Relaxed surfaces of VZnN2 (Pna21)

Miller indices refer to the conventional cell with roughly a = 5.5 Å, b = 6.4 Å, c = 5.2 Å. A slab's termination, or an adsorbate's site, needn't be the most stable one. Unless it was free, the lattice is the bulk crystal's, which may come from another functional.

A (001) slab (16 N, 8 V and 8 Zn atoms, net moment 8 μB), relaxed in r2SCAN with the first 16 atoms held:
32
Lattice="5.5456 0 0 0 6.3755 0 0 0 23.0869" pbc="T T F"
N 2.385 0.722 9.877
N 5.158 2.466 9.877
N 2.228 4.073 10.055
N 5 5.49 10.055
Zn 0.479 0.779 10.612
Zn 3.252 2.409 10.612
V 0.439 3.976 10.601
V 3.211 5.587 10.601
N 0.388 3.91 12.474
N 3.161 5.654 12.474
N 0.545 0.886 12.652
N 3.318 2.302 12.652
V 2.334 0.788 13.198
V 5.107 2.399 13.198
Zn 2.294 3.967 13.21
Zn 5.066 5.596 13.21
N 0.322 3.856 7.508
N 3.095 5.708 7.508
N 0.582 0.906 7.556
N 3.355 2.282 7.556
Zn 2.28 3.945 7.765
Zn 5.053 5.618 7.765
V 2.362 0.797 7.96
V 5.134 2.391 7.96
N 2.4 0.763 15.134
N 5.173 2.425 15.134
N 2.242 4.056 15.332
N 5.015 5.507 15.332
Zn 0.504 0.744 15.498
Zn 3.277 2.444 15.498
V 0.443 3.984 15.768
V 3.216 5.579 15.768

A (100) slab (16 N, 8 V and 8 Zn atoms, net moment 4 μB), relaxed in r2SCAN:
32
Lattice="5.1945 0 0 0 6.3755 0 0 0 23.9686" pbc="T T F"
N 4.377 3.923 7.446
N 4.594 0.955 7.454
Zn 2.689 0.877 7.603
V 2.652 4.018 7.817
V 5.094 2.397 8.207
N 1.743 2.465 8.156
Zn 5.175 5.594 8.185
N 1.955 5.612 8.275
N 4.693 2.265 10.08
Zn 2.645 2.437 10.142
V 2.649 5.432 10.124
N 4.547 5.621 10.22
N 1.896 0.705 10.906
V 0.069 0.743 10.967
Zn 0.03 3.928 11.144
N 2.079 4.028 11.269
N 4.676 0.84 12.7
Zn 2.627 0.74 12.825
V 2.666 3.931 13.002
N 4.494 3.893 13.062
N 1.95 2.433 13.748
V 0.052 2.244 13.844
Zn 0.048 5.625 13.827
N 2.096 5.453 13.889
N 4.553 2.425 15.694
Zn 2.578 2.406 15.783
V 2.497 5.585 15.761
N 4.341 5.653 15.812
V 0.055 0.83 16.152
Zn 0.092 4.065 16.366
N 1.78 0.735 16.523
N 1.996 4.142 16.515

A (110) slab (24 N, 12 V and 12 Zn atoms, net moment 12 μB), relaxed in r2SCAN with the first 16 atoms held:
48
Lattice="5.1945 0 0 0 8.4499 0 0 0 26.4097" pbc="T T F"
Zn 0.009 3.366 11.464
N 2.049 3.329 11.584
V 2.594 1.541 11.835
N 4.468 1.524 11.917
N 1.871 6.258 12.502
V 5.192 6.342 12.497
V 2.594 4.576 12.87
N 4.468 4.66 12.865
N 1.871 0.944 13.45
V 5.192 0.927 13.532
N 4.646 7.589 13.783
Zn 2.606 7.552 13.903
Zn 0.009 3.956 14.626
N 2.049 4.08 14.606
N 4.646 2.028 14.946
Zn 2.606 2.152 14.925
N 2.029 8.187 7.428
Zn 0.12 8.087 7.561
V 2.669 6.491 7.744
N 4.49 6.352 7.758
N 1.85 2.552 8.421
V 0.038 2.716 8.425
N 4.473 1.036 8.644
V 2.613 0.947 8.66
N 1.831 5.734 9.249
V 5.183 5.737 9.331
N 4.615 3.998 9.633
Zn 2.589 3.911 9.701
N 2.064 0.427 10.414
Zn 0.024 0.325 10.468
Zn 2.61 6.957 10.736
N 4.649 6.838 10.753
Zn 0.002 6.999 15.631
N 2.052 7.002 15.787
V 2.599 5.215 15.982
N 4.488 5.165 16.12
N 1.857 1.429 16.689
V 5.153 1.543 16.709
V 2.6 8.236 17.117
N 4.453 8.28 17.091
N 1.837 4.587 17.662
Zn 2.665 2.829 17.783
V 5.178 4.532 17.771
N 4.583 2.826 17.927
Zn 0.162 7.339 18.574
N 2.048 7.657 18.66
Zn 2.774 5.884 18.851
N 4.643 5.602 19.041

A (120) slab (32 N, 16 V and 16 Zn atoms, net moment 12 μB), relaxed in r2SCAN:
64
Lattice="5.1945 0 0 0 12.793 0 0 0 23.9764" pbc="T T F"
N 1.773 11.248 7.423
N 2.037 1.852 7.484
N 1.836 7.873 7.515
V 0.032 8.03 7.471
N 1.992 4.842 7.599
V 0.089 11.249 7.584
Zn 0.148 1.681 7.679
Zn 0.08 4.863 7.698
N 4.571 9.631 8.137
Zn 2.606 0.076 8.168
N 4.433 6.527 8.22
Zn 2.557 9.621 8.222
N 4.594 0.011 8.276
V 2.581 3.25 8.319
V 2.577 6.437 8.283
N 4.434 3.258 8.399
N 1.895 3.193 10.067
N 2.057 6.527 10.106
Zn 0.023 9.655 10.111
V 0.027 12.744 10.132
V 5.189 3.211 10.194
Zn 0.016 6.467 10.187
N 1.884 12.711 10.2
N 2.057 9.624 10.264
N 4.677 1.591 10.934
Zn 2.609 4.822 11.045
N 4.47 11.314 11.032
Zn 2.628 1.598 11.073
N 4.648 4.746 11.088
V 2.592 8.035 11.081
V 2.598 11.237 11.061
N 4.469 8.072 11.162
N 1.871 7.982 12.814
Zn 0.031 1.663 12.903
N 1.873 4.74 12.945
V 0.001 4.817 12.915
V 5.189 8.019 12.895
Zn 0.011 11.232 12.931
N 2.05 11.308 12.888
N 2.08 1.67 13.043
N 4.655 6.43 13.713
V 2.592 0.05 13.782
V 2.624 3.31 13.844
N 4.481 3.343 13.777
Zn 2.614 9.587 13.79
N 4.493 0.068 13.909
Zn 2.621 6.399 13.866
N 4.655 9.527 13.871
N 1.837 0.003 15.577
V 5.178 0.011 15.657
N 1.997 3.25 15.7
V 5.175 9.617 15.693
Zn 0.009 3.185 15.809
N 1.974 6.423 15.84
Zn 5.154 6.433 15.754
N 1.836 9.527 15.756
Zn 2.746 1.58 16.297
Zn 2.677 11.191 16.279
V 2.686 4.805 16.392
N 4.59 11.212 16.377
N 4.634 1.409 16.492
V 2.63 8.024 16.505
N 4.433 8.181 16.461
N 4.371 4.806 16.553
